Relaxed surfaces of Ti3ZnO (Cmcm)

Miller indices refer to the conventional cell with roughly a = 3.1 Å, b = 10.5 Å, c = 8.3 Å. A slab's termination, or an adsorbate's site, needn't be the most stable one. Unless it was free, the lattice is the bulk crystal's, which may come from another functional.

A (130) slab with H added as an adsorbate (HO8Ti24Zn8), relaxed in RPBE with the first 21 atoms held:
41
Lattice="7.0709 0 0 0 8.4765 0 0 0 22.8673" pbc="T T F"
Zn 1.926 6.357 6.123
O 4.981 0.05 6.523
O 4.981 4.188 6.523
Ti 6.981 4.539 6.574
Ti 4.628 6.357 6.58
Ti 6.981 8.176 6.574
Ti 2.994 0.352 7.039
Zn 0.936 2.119 6.953
Ti 2.994 3.887 7.039
Ti 5.267 2.119 7.096
Zn 7.01 6.357 8.472
Ti 4.998 4.54 8.716
Ti 2.693 6.357 8.741
Ti 4.998 8.175 8.716
O 2.934 0.024 9.075
O 2.934 4.214 9.075
Ti 0.87 0.367 9.189
Ti 0.87 3.872 9.189
Ti 3.295 2.119 9.285
Zn 5.937 2.119 9.657
Zn 4.975 6.357 10.71
Ti 0.554 6.357 11.095
Ti 2.973 4.609 11.179
Ti 2.973 8.106 11.179
O 0.912 4.258 11.299
O 0.912 8.457 11.299
Ti 5.922 0.29 11.643
Ti 1.179 2.119 11.62
Ti 5.922 3.949 11.643
Zn 3.93 2.119 11.834
Ti 0.855 4.576 13.339
Ti 5.632 6.357 13.278
Ti 0.855 8.139 13.339
Zn 2.919 6.358 13.433
Ti 3.95 0.398 13.816
Ti 6.247 2.119 13.793
Ti 3.95 3.84 13.816
O 5.952 4.309 13.818
O 5.952 8.406 13.818
Zn 1.838 2.119 14.204
H 4.535 2.12 14.731

A (130) slab with H added as an adsorbate (HO8Ti24Zn8), relaxed in RPBE with the first 21 atoms held:
41
Lattice="7.0709 0 0 0 8.4765 0 0 0 22.8673" pbc="T T F"
Zn 1.926 6.357 6.123
O 4.981 0.05 6.523
O 4.981 4.188 6.523
Ti 6.981 4.539 6.574
Ti 4.628 6.357 6.58
Ti 6.981 8.176 6.574
Ti 2.994 0.352 7.039
Zn 0.936 2.119 6.953
Ti 2.994 3.887 7.039
Ti 5.267 2.119 7.096
Zn 7.01 6.357 8.472
Ti 4.998 4.54 8.716
Ti 2.693 6.357 8.741
Ti 4.998 8.175 8.716
O 2.934 0.024 9.075
O 2.934 4.214 9.075
Ti 0.87 0.367 9.189
Ti 0.87 3.872 9.189
Ti 3.295 2.119 9.285
Zn 5.937 2.119 9.657
Zn 4.975 6.357 10.71
Ti 0.55 6.357 11.06
Ti 2.965 4.593 11.168
Ti 2.965 8.121 11.168
O 0.91 4.268 11.306
O 0.91 8.446 11.306
Ti 5.923 0.307 11.646
Ti 1.147 2.119 11.627
Ti 5.922 3.932 11.646
Zn 3.901 2.119 11.883
Ti 0.84 4.647 13.343
Zn 2.973 6.357 13.349
Ti 5.708 6.357 13.337
Ti 0.84 8.068 13.343
O 5.903 0.017 13.825
Ti 3.918 0.302 13.779
Ti 6.31 2.119 13.78
Ti 3.919 3.936 13.779
O 5.903 4.221 13.825
Zn 1.923 2.119 14.235
H 0.351 6.357 14.268

A (130) slab with OH added as an adsorbate (HO9Ti24Zn8), relaxed in RPBE with the first 21 atoms held:
42
Lattice="7.0709 0 0 0 8.4765 0 0 0 22.8673" pbc="T T F"
Zn 1.926 6.357 6.123
O 4.981 0.05 6.523
O 4.981 4.188 6.523
Ti 6.981 4.539 6.574
Ti 4.628 6.357 6.58
Ti 6.981 8.176 6.574
Ti 2.994 0.352 7.039
Zn 0.936 2.119 6.953
Ti 2.994 3.887 7.039
Ti 5.267 2.119 7.096
Zn 7.01 6.357 8.472
Ti 4.998 4.54 8.716
Ti 2.693 6.357 8.741
Ti 4.998 8.175 8.716
O 2.934 0.024 9.075
O 2.934 4.214 9.075
Ti 0.87 0.367 9.189
Ti 0.87 3.872 9.189
Ti 3.295 2.119 9.285
Zn 5.937 2.119 9.657
Zn 4.975 6.357 10.71
Ti 0.555 6.357 11.094
Ti 2.976 4.611 11.179
Ti 2.976 8.104 11.179
O 0.911 4.26 11.296
O 0.911 8.454 11.296
Ti 5.916 0.29 11.639
Ti 1.168 2.119 11.592
Ti 5.916 3.948 11.639
Zn 3.918 2.119 11.861
Ti 0.874 4.566 13.337
Ti 5.636 6.357 13.266
Ti 0.874 8.148 13.337
Zn 2.931 6.358 13.445
Ti 3.945 0.385 13.848
Ti 6.266 2.119 13.776
Ti 3.945 3.854 13.848
O 5.965 4.337 13.804
O 5.965 8.377 13.806
Zn 1.785 2.119 14.176
O 4.649 2.12 15.112
H 4.683 2.112 16.082

A (130) slab with OH added as an adsorbate (HO9Ti24Zn8), relaxed in RPBE with the first 21 atoms held:
42
Lattice="7.0709 0 0 0 8.4765 0 0 0 22.8673" pbc="T T F"
Zn 1.926 6.357 6.123
O 4.981 0.05 6.523
O 4.981 4.188 6.523
Ti 6.981 4.539 6.574
Ti 4.628 6.357 6.58
Ti 6.981 8.176 6.574
Ti 2.994 0.352 7.039
Zn 0.936 2.119 6.953
Ti 2.994 3.887 7.039
Ti 5.267 2.119 7.096
Zn 7.01 6.357 8.472
Ti 4.998 4.54 8.716
Ti 2.693 6.357 8.741
Ti 4.998 8.175 8.716
O 2.934 0.024 9.075
O 2.934 4.214 9.075
Ti 0.87 0.367 9.189
Ti 0.87 3.872 9.189
Ti 3.295 2.119 9.285
Zn 5.937 2.119 9.657
Zn 4.975 6.357 10.71
Ti 0.562 6.357 11.076
Ti 2.968 4.582 11.159
Ti 2.969 8.133 11.159
O 0.917 4.262 11.319
O 0.917 8.453 11.318
Ti 5.932 0.293 11.636
Ti 1.163 2.119 11.644
Ti 5.932 3.946 11.636
Zn 3.926 2.119 11.857
Zn 3.043 6.357 13.266
Ti 0.889 4.642 13.376
Ti 5.718 6.358 13.352
Ti 0.889 8.072 13.376
O 5.892 0.061 13.813
Ti 3.911 0.326 13.766
Ti 6.33 2.119 13.781
Ti 3.911 3.913 13.766
O 5.892 4.176 13.813
Zn 1.92 2.119 14.276
O 0.344 6.357 14.613
H 0.359 6.358 15.584

A (130) slab with OH added as an adsorbate (HO9Ti24Zn8), relaxed in RPBE with the first 21 atoms held:
42
Lattice="7.0709 0 0 0 8.4765 0 0 0 22.8673" pbc="T T F"
Zn 1.926 6.357 6.123
O 4.981 0.05 6.523
O 4.981 4.188 6.523
Ti 6.981 4.539 6.574
Ti 4.628 6.357 6.58
Ti 6.981 8.176 6.574
Ti 2.994 0.352 7.039
Zn 0.936 2.119 6.953
Ti 2.994 3.887 7.039
Ti 5.267 2.119 7.096
Zn 7.01 6.357 8.472
Ti 4.998 4.54 8.716
Ti 2.693 6.357 8.741
Ti 4.998 8.175 8.716
O 2.934 0.024 9.075
O 2.934 4.214 9.075
Ti 0.87 0.367 9.189
Ti 0.87 3.872 9.189
Ti 3.295 2.119 9.285
Zn 5.937 2.119 9.657
Zn 4.975 6.357 10.71
Ti 0.57 6.371 11.086
Ti 2.955 8.116 11.13
Ti 2.987 4.575 11.165
O 0.901 0.009 11.291
O 0.909 4.276 11.284
Ti 5.923 0.28 11.628
Ti 1.131 2.135 11.582
Ti 5.909 3.93 11.647
Zn 3.881 2.059 11.991
Ti 0.862 4.611 13.317
Zn 2.933 6.397 13.327
Ti 5.669 6.36 13.263
Ti 0.86 8.154 13.324
Ti 6.279 2.142 13.772
Ti 3.934 3.972 13.784
O 5.944 4.301 13.842
O 5.965 8.439 13.793
Zn 1.908 2.173 14.148
Ti 3.97 0.297 14.181
O 3.858 0.209 16.012
H 3.386 0.561 16.776

A (130) slab with H added as an adsorbate (HO8Ti24Zn8), relaxed in RPBE with the first 20 atoms held:
41
Lattice="7.0709 0 0 0 8.4765 0 0 0 22.8673" pbc="T T F"
Zn 1.926 6.357 6.123
O 4.981 0.05 6.523
O 4.981 4.188 6.523
Ti 6.982 4.539 6.574
Ti 4.628 6.357 6.58
Ti 6.982 8.176 6.574
Ti 2.994 0.352 7.039
Zn 0.936 2.119 6.953
Ti 2.994 3.887 7.039
Ti 5.267 2.119 7.096
Zn 7.01 6.357 8.472
Ti 4.998 4.54 8.716
Ti 2.693 6.357 8.741
Ti 4.998 8.175 8.716
O 2.934 0.024 9.075
O 2.934 4.214 9.075
Ti 0.87 0.367 9.189
Ti 0.87 3.872 9.189
Ti 3.295 2.119 9.285
Zn 5.937 2.119 9.657
Zn 4.964 6.357 10.767
Ti 0.548 6.357 11.063
Ti 2.962 4.586 11.167
Ti 2.961 8.128 11.167
O 0.91 4.268 11.309
O 0.91 8.447 11.309
Ti 1.148 2.119 11.629
Ti 5.927 0.31 11.653
Ti 5.927 3.928 11.653
Zn 3.904 2.119 11.884
Ti 0.849 4.646 13.348
Zn 2.985 6.357 13.34
Ti 0.849 8.068 13.348
Ti 5.723 6.357 13.36
O 5.912 0.018 13.834
Ti 3.925 0.303 13.78
Ti 6.317 2.119 13.785
Ti 3.925 3.936 13.78
O 5.911 4.22 13.834
Zn 1.931 2.119 14.237
H 0.37 6.357 14.281
